Relaxed structures from a DFT study of the aqueous equilibrium [CrF3(H2O)3] ⇌ [CrF3(OH)(H2O)2]⁻ + H⁺

They can include metastable forms and fragments. Learned potentials proposed many of the starting structures.

A dissolved species (1 Cr, 3 F, 6 H and 3 O atoms, quartet), relaxed in B3LYP-D4 in a continuum of water:
13
pbc="F F F"
Cr 0.337 0.418 -0.596
F -0.345 2.02 -1.251
F 0.327 -0.437 -2.247
F 2.115 0.951 -0.712
O 0.321 1.188 1.346
O 0.923 -1.404 0.244
O -1.634 -0.158 -0.22
H -0.374 0.852 1.937
H 0.527 -1.64 1.1
H -2.293 0.366 -0.707
H 1.155 1.108 1.838
H 0.791 -2.175 -0.334
H -1.851 -1.089 -0.397

A dissolved species (1 Cr, 3 F, 6 H and 3 O atoms, quartet), relaxed in B3LYP-D4 in a continuum of water:
13
pbc="F F F"
Cr -0.017 0.754 0.427
F 0.111 2.388 -0.454
F -1.469 1.269 1.469
F 1.248 1.177 1.723
O -0.229 -1.159 1.241
O -1.303 0.146 -1.102
O 1.557 -0.007 -0.717
H -1.131 -1.391 1.522
H 0.088 -1.908 0.71
H -1.362 -0.807 -1.285
H -1.154 0.578 -1.96
H 1.344 -0.697 -1.368
H 2.315 -0.342 -0.208

A dissolved species (1 Cr, 3 F, 6 H and 3 O atoms, quartet), relaxed in B3LYP-D4 in a continuum of water:
13
pbc="F F F"
Cr 0.432 0.104 0
F 2.206 0.624 0.208
F 0.571 -1.292 1.252
F 0.075 1.437 -1.274
O -0.147 1.378 1.502
O -1.548 -0.5 -0.265
O 0.937 -1.201 -1.504
H -0.482 0.941 2.304
H -0.81 2.047 1.264
H -2.16 0.193 -0.565
H -1.967 -0.919 0.505
H 1.42 -1.991 -1.204
H 1.471 -0.82 -2.223

A dissolved species (1 Cr, 3 F, 6 H and 3 O atoms, quartet), relaxed in B3LYP-D4 in a continuum of water:
13
pbc="F F F"
Cr 0.717 -0.034 0.191
F 1.972 -1.352 -0.195
F 1.119 0.021 2.007
F 1.832 1.383 -0.269
O -0.865 1.263 0.598
O 0.067 -0.056 -1.793
O -0.673 -1.561 0.49
H -0.851 -0.339 -1.944
H -1.088 1.899 -0.102
H -1.374 -1.375 1.137
H 0.177 0.777 -2.28
H -0.746 1.788 1.408
H -0.286 -2.413 0.752

A dissolved species (1 Cr, 3 F, 6 H and 3 O atoms, quartet), relaxed in B3LYP-D4 in a continuum of water:
13
pbc="F F F"
Cr -0.006 0.252 -0.401
F 0.203 1.293 -1.928
F 1.355 1.151 0.535
F -1.336 -0.825 -1.187
O 1.39 -1.108 -1.042
O -0.336 -0.809 1.354
O -1.428 1.582 0.263
H -1.481 2.383 -0.288
H 2.174 -1.206 -0.474
H 1.055 -2.007 -1.202
H -0.719 -1.697 1.251
H 0.431 -0.907 1.943
H -1.304 1.897 1.176

A dissolved species (1 Cr, 3 F, 6 H and 3 O atoms, quartet), relaxed in B3LYP-D4 in a continuum of water:
13
pbc="F F F"
Cr 0.43 0.109 -0.005
F 2.201 0.644 0.194
F 0.59 -1.288 1.243
F 0.057 1.438 -1.279
O -0.15 1.383 1.497
O -1.547 -0.509 -0.257
O 0.936 -1.19 -1.513
H -0.445 0.949 2.316
H -0.844 2.025 1.268
H -2.181 0.188 -0.493
H -1.935 -0.985 0.496
H 1.446 -1.966 -1.222
H 1.441 -0.798 -2.246

A dissolved species with 12 outer waters (1 Cr, 3 F, 30 H and 15 O atoms, quartet), relaxed in B3LYP-D4 in a continuum of water:
49
pbc="F F F"
Cr -0.187 1.315 -0.805
F 1.511 2.063 -1.172
F 0.651 -0.083 0.196
F -1.063 2.696 -1.774
O -0.326 2.43 0.902
O -2.003 0.479 -0.44
O -0.065 0.163 -2.456
H -0.498 1.931 1.747
H -1.003 3.144 0.836
H -2.777 1.109 -0.426
H -2.088 -0.053 0.397
H -0.521 -0.711 -2.334
H 0.879 -0.086 -2.711
O -2.23 -0.872 1.89
H -1.737 -0.252 2.481
H -3.124 -0.947 2.258
O -2.239 4.178 0.029
H -2.227 5.146 -0.016
H -1.827 3.847 -0.807
O -0.626 0.952 3.135
H -0.753 1.38 3.995
H 0.287 0.559 3.143
O 4.027 -0.905 -0.986
H 3.749 -1.648 -0.429
H 3.884 -0.101 -0.426
O -0.352 -2.487 0.609
H 0.1 -1.632 0.411
H -1.128 -2.179 1.123
O 3.525 1.377 0.463
H 3.145 1.042 1.293
H 2.749 1.657 -0.081
O 1.796 -0.094 2.576
H 1.824 -1.061 2.756
H 1.42 -0.057 1.665
O -4.088 2.167 -0.304
H -4.624 1.964 0.478
H -3.617 3.003 -0.086
O 2.319 -0.713 -3.156
H 2.925 -0.781 -2.378
H 2.025 -1.638 -3.332
O 1.562 -2.894 2.649
H 0.855 -2.875 1.963
H 1.141 -3.278 3.432
O 1.214 -3.242 -3.468
H 0.362 -3.02 -3.026
H 0.974 -3.483 -4.375
O -1.011 -2.364 -2.068
H -1.924 -2.616 -2.27
H -0.886 -2.529 -1.101

A dissolved species (1 Cr, 3 F, 5 H and 3 O atoms, charge -1, quartet), relaxed in B3LYP-D4 in a continuum of water:
12
pbc="F F F"
Cr 0.481 0.296 0.214
F 0.397 0.676 -1.654
F 0.369 -0.291 2.023
F 2.355 0.522 0.269
O -1.575 -0.215 0.073
O 0.063 2.095 0.71
O 0.847 -1.76 -0.317
H -2.012 0.177 -0.701
H -2.101 0.066 0.84
H 0.071 2.66 -0.077
H 0.112 -2.359 -0.106
H 0.994 -1.866 -1.272

A dissolved species (1 Cr, 3 F, 5 H and 3 O atoms, charge -1, quartet), relaxed in B3LYP-D4 in a continuum of water:
12
pbc="F F F"
Cr -0.511 -0.295 -0.092
F -0.157 0.009 -1.937
F -1.509 -1.861 -0.436
F -0.571 -0.533 1.802
O 0.808 1.327 0.304
O 1.261 -1.514 -0.028
O -2.022 0.878 -0.072
H 1.603 -1.609 0.876
H 0.549 2.153 -0.136
H -2.287 1.088 -0.98
H 0.83 1.537 1.253
H 2.006 -1.18 -0.553

A dissolved species (1 Cr, 3 F, 5 H and 3 O atoms, charge -1, quartet), relaxed in B3LYP-D4 in a continuum of water:
12
pbc="F F F"
Cr -0.22 0.505 0.37
F 0.352 2.106 1.193
F -0.87 1.391 -1.188
F 0.555 -0.594 1.721
O 1.683 0.416 -0.631
O -1.949 0.514 1.186
O -0.691 -1.31 -0.641
H -1.892 0.165 2.088
H -0.716 -1.221 -1.608
H 2.199 -0.381 -0.427
H 1.621 0.443 -1.6
H -0.07 -2.035 -0.461

A dissolved species (1 Cr, 3 F, 5 H and 3 O atoms, charge -1, quartet), relaxed in B3LYP-D4 in a continuum of water:
12
pbc="F F F"
Cr -0.112 0.719 0.155
F 1.115 1.534 -1.086
F -1.518 1.896 -0.288
F 0.456 1.792 1.598
O -0.656 -0.523 -1.472
O -1.216 -0.433 1.248
O 1.469 -0.627 0.567
H -1.017 -1.384 -1.204
H 0.068 -0.719 -2.091
H -1.8 0.064 1.839
H 2.034 -0.838 -0.195
H 1.177 -1.481 0.926

A dissolved species (1 Cr, 3 F, 5 H and 3 O atoms, charge -1, quartet), relaxed in B3LYP-D4 in a continuum of water:
12
pbc="F F F"
Cr 0.58 -0.198 0.068
F 2.088 -0.557 1.146
F 0.617 1.668 0.457
F 0.238 -2.04 -0.272
O 1.569 -0.014 -1.559
O -1.246 0.216 -0.945
O -0.647 -0.413 1.821
H -1.368 1.175 -1.044
H 1.881 0.898 -1.653
H -1.398 -1.02 1.709
H -1.278 -0.141 -1.848
H -1.036 0.426 2.119

A dissolved species (1 Cr, 3 F, 5 H and 3 O atoms, charge -1, quartet), relaxed in B3LYP-D4 in a continuum of water:
12
pbc="F F F"
Cr -0.542 -0.36 -0.124
F -0.295 0.331 -1.881
F -0.569 -0.857 1.718
F -2.424 -0.259 -0.246
O -0.436 -2.184 -0.687
O 1.581 -0.296 0.069
O -0.538 1.676 0.567
H 1.867 -0.476 0.981
H -0.414 -2.228 -1.655
H -0.082 2.3 -0.022
H 1.98 0.559 -0.162
H -0.128 1.795 1.44

A dissolved species (1 Cr, 3 F, 5 H and 3 O atoms, charge -1, quartet), relaxed in B3LYP-D4 in a continuum of water:
12
pbc="F F F"
Cr 0.326 -0.657 0.136
F -0.332 -2.342 0.671
F 1.122 -0.304 1.855
F 1.903 -1.399 -0.58
O 1.033 1.277 -0.369
O -1.417 0.257 0.915
O -0.607 -0.655 -1.558
H -0.336 -1.389 -2.128
H -2.026 0.569 0.225
H 1.092 1.891 0.382
H 0.509 1.733 -1.048
H -1.266 1.019 1.499

A dissolved species (1 Cr, 3 F, 5 H and 3 O atoms, charge -1, quartet), relaxed in B3LYP-D4 in a continuum of water:
12
pbc="F F F"
Cr 0.048 0.241 0.706
F 1.28 -1.062 1.412
F 0.937 1.673 1.554
F -1.176 0.044 2.124
O -0.851 -1.414 -0.272
O -1.129 1.37 -0.335
O 1.385 0.395 -0.925
H -1.788 1.812 0.219
H -1.326 -1.174 -1.085
H 1.884 -0.417 -1.113
H -0.231 -2.119 -0.522
H 0.967 0.651 -1.764

A dissolved species (1 Cr, 3 F, 5 H and 3 O atoms, charge -1, quartet), relaxed in B3LYP-D4 in a continuum of water:
12
pbc="F F F"
Cr -0.198 0.497 0.383
F 0.351 2.114 1.189
F -0.847 1.367 -1.187
F 0.581 -0.563 1.762
O 1.711 0.393 -0.599
O -1.938 0.496 1.174
O -0.662 -1.337 -0.603
H -1.899 0.097 2.056
H -1.136 -1.174 -1.436
H 2.254 -0.361 -0.318
H 1.669 0.337 -1.568
H 0.116 -1.865 -0.851

A dissolved species with 12 outer waters (1 Cr, 3 F, 29 H and 15 O atoms, charge -1, quartet), relaxed in B3LYP-D4 in a continuum of water:
48
pbc="F F F"
Cr -0.028 0.892 0.492
F 0.504 2.2 1.803
F -0.747 2.249 -0.632
F 0.85 -0.492 1.535
O 1.778 1.219 -0.485
O -1.74 0.612 1.358
O -0.477 -0.591 -0.848
H -1.897 1.292 2.038
H -1.168 -0.394 -1.537
H 2.464 0.546 -0.284
H 1.746 1.315 -1.485
H -0.803 -1.431 -0.398
O -2.215 -1.707 2.567
H -2.074 -0.814 2.133
H -1.454 -1.769 3.182
O -2.523 -0.144 -2.536
H -3.118 0.096 -1.772
H -2.881 -0.96 -2.915
O 2.532 -0.899 -4.108
H 2.279 -1.39 -3.283
H 1.978 -1.278 -4.808
O 0.245 -1.438 3.941
H 0.789 -2.228 4.078
H 0.534 -1.077 3.069
O -1.361 -2.823 0.265
H -1.682 -2.524 1.161
H -0.619 -3.42 0.446
O 3.177 -0.986 0.429
H 3.958 -1.114 0.987
H 2.397 -0.942 1.033
O 3.025 1.751 2.681
H 3.344 1.039 2.106
H 2.107 1.914 2.368
O 1.786 -2.052 -1.766
H 0.989 -1.528 -1.535
H 2.424 -1.81 -1.062
O -1.003 2.1 -3.25
H -0.923 2.254 -2.276
H -1.566 1.301 -3.279
O -3.807 0.605 -0.301
H -4.442 -0.033 0.058
H -3.037 0.607 0.347
O -1.57 2.829 3.35
H -1.439 2.438 4.226
H -0.719 2.679 2.877
O 1.699 1.541 -3.116
H 0.739 1.672 -3.303
H 1.951 0.691 -3.55

A dissolved species with 12 outer waters (1 Cr, 3 F, 29 H and 15 O atoms, charge -1, quartet), relaxed in B3LYP-D4 in a continuum of water:
48
pbc="F F F"
Cr 0.317 0.034 0.651
F 0.436 1.758 1.506
F -0.854 0.742 -0.71
F 1.529 -0.701 1.927
O 1.912 0.606 -0.56
O -1.205 -0.51 1.718
O 0.34 -1.789 -0.307
H -0.896 -0.858 2.568
H -0.118 -1.741 -1.184
H 2.753 0.222 -0.214
H 1.844 0.301 -1.507
H 1.262 -2.119 -0.497
O -2.711 -2.449 0.691
H -2.112 -3.008 0.174
H -2.121 -1.73 1.066
O 3.926 -0.657 0.832
H 4.435 0.135 1.139
H 3.145 -0.717 1.431
O 5.066 1.698 1.613
H 4.227 2.215 1.724
H 5.478 1.694 2.49
O 2.721 3.087 1.862
H 2.686 3.814 1.223
H 1.894 2.57 1.703
O -4.405 -1.118 -1.027
H -4.127 -0.181 -0.881
H -3.829 -1.629 -0.405
O -3.177 1.254 2.246
H -2.457 0.583 2.084
H -2.676 2.082 2.41
O 2.854 -2.662 -0.783
H 3.067 -2.572 -1.725
H 3.407 -1.986 -0.334
O -0.859 -1.087 -2.626
H -1.056 -0.306 -2.06
H -1.73 -1.406 -2.972
O 1.691 -0.211 -3.13
H 0.792 -0.614 -3.128
H 2.297 -0.949 -3.299
O -3.362 -1.843 -3.418
H -3.805 -1.601 -2.559
H -3.483 -2.801 -3.504
O -3.45 1.428 -0.502
H -3.504 1.433 0.484
H -2.499 1.232 -0.655
O -1.39 3.417 2.502
H -0.698 2.838 2.103
H -1.554 4.104 1.838
